Relaxed crystal structures

MnFe2S4 (I-42m), relaxed in r2SCAN+rVV10:
{"group": "I-42m", "cell": {"a": 5.167, "c": 10.714}, "sites": [["Mn", "2a", 0, 0, 0], ["Fe", "4d", 0, 0.5, 0.25], ["S", "8i", 0.2625, 0.2625, 0.1286]]}

LiMn4GaAs4 (I-42m), relaxed in r2SCAN+rVV10:
{"group": "I-42m", "cell": {"a": 5.811, "c": 12.088}, "sites": [["Li", "2a", 0, 0, 0], ["Ga", "2b", 0, 0, 0.5], ["Mn", "4d", 0, 0.5, 0.25], ["Mn", "4e", 0, 0, 0.2388], ["As", "8i", 0.263, 0.263, 0.1283]]}

MnFe2Se4 (I-42m), relaxed in r2SCAN+rVV10:
{"group": "I-42m", "cell": {"a": 5.457, "c": 11.052}, "sites": [["Mn", "2a", 0, 0, 0], ["Fe", "4d", 0, 0.5, 0.25], ["Se", "8i", 0.2702, 0.2702, 0.1257]]}

MnFe3Se4 (I-42m), relaxed in r2SCAN+rVV10:
{"group": "I-42m", "cell": {"a": 5.557, "c": 11.74}, "sites": [["Mn", "2a", 0, 0, 0], ["Fe", "2b", 0, 0, 0.5], ["Fe", "4d", 0, 0.5, 0.25], ["Se", "8i", 0.2555, 0.2555, 0.1269]]}

Li2Mg2Mn3As4 (I-42m), relaxed in r2SCAN+rVV10:
{"group": "I-42m", "cell": {"a": 6.085, "c": 11.868}, "sites": [["Mn", "2a", 0, 0, 0], ["Mn", "4c", 0, 0.5, 0], ["Li", "4d", 0, 0.5, 0.25], ["Mg", "4e", 0, 0, 0.266], ["As", "8i", 0.239, 0.239, 0.1222]]}

Li2Mn5As4 (I-42m), relaxed in r2SCAN+rVV10:
{"group": "I-42m", "cell": {"a": 5.941, "c": 11.977}, "sites": [["Mn", "2a", 0, 0, 0], ["Li", "4c", 0, 0.5, 0], ["Mn", "4d", 0, 0.5, 0.25], ["Mn", "4e", 0, 0, 0.2594], ["As", "8i", 0.2412, 0.2412, 0.1302]]}

Na2Mn5As4 (I-42m), relaxed in r2SCAN+rVV10:
{"group": "I-42m", "cell": {"a": 6.088, "c": 12.661}, "sites": [["Mn", "2a", 0, 0, 0], ["Na", "4c", 0, 0.5, 0], ["Mn", "4d", 0, 0.5, 0.25], ["Mn", "4e", 0, 0, 0.2681], ["As", "8i", 0.2288, 0.2288, 0.1416]]}

Li2Mn3Zn2As4 (I-42m), relaxed in r2SCAN+rVV10:
{"group": "I-42m", "cell": {"a": 5.889, "c": 11.82}, "sites": [["Mn", "2a", 0, 0, 0], ["Mn", "4c", 0, 0.5, 0], ["Li", "4d", 0, 0.5, 0.25], ["Zn", "4e", 0, 0, 0.2493], ["As", "8i", 0.249, 0.249, 0.1248]]}

MgMn4ZnAs4 (I-42m), relaxed in r2SCAN+rVV10:
{"group": "I-42m", "cell": {"a": 5.818, "c": 12.183}, "sites": [["Mg", "2a", 0, 0, 0], ["Zn", "2b", 0, 0, 0.5], ["Mn", "4d", 0, 0.5, 0.25], ["Mn", "4e", 0, 0, 0.2483], ["As", "8i", 0.2565, 0.2565, 0.1281]]}
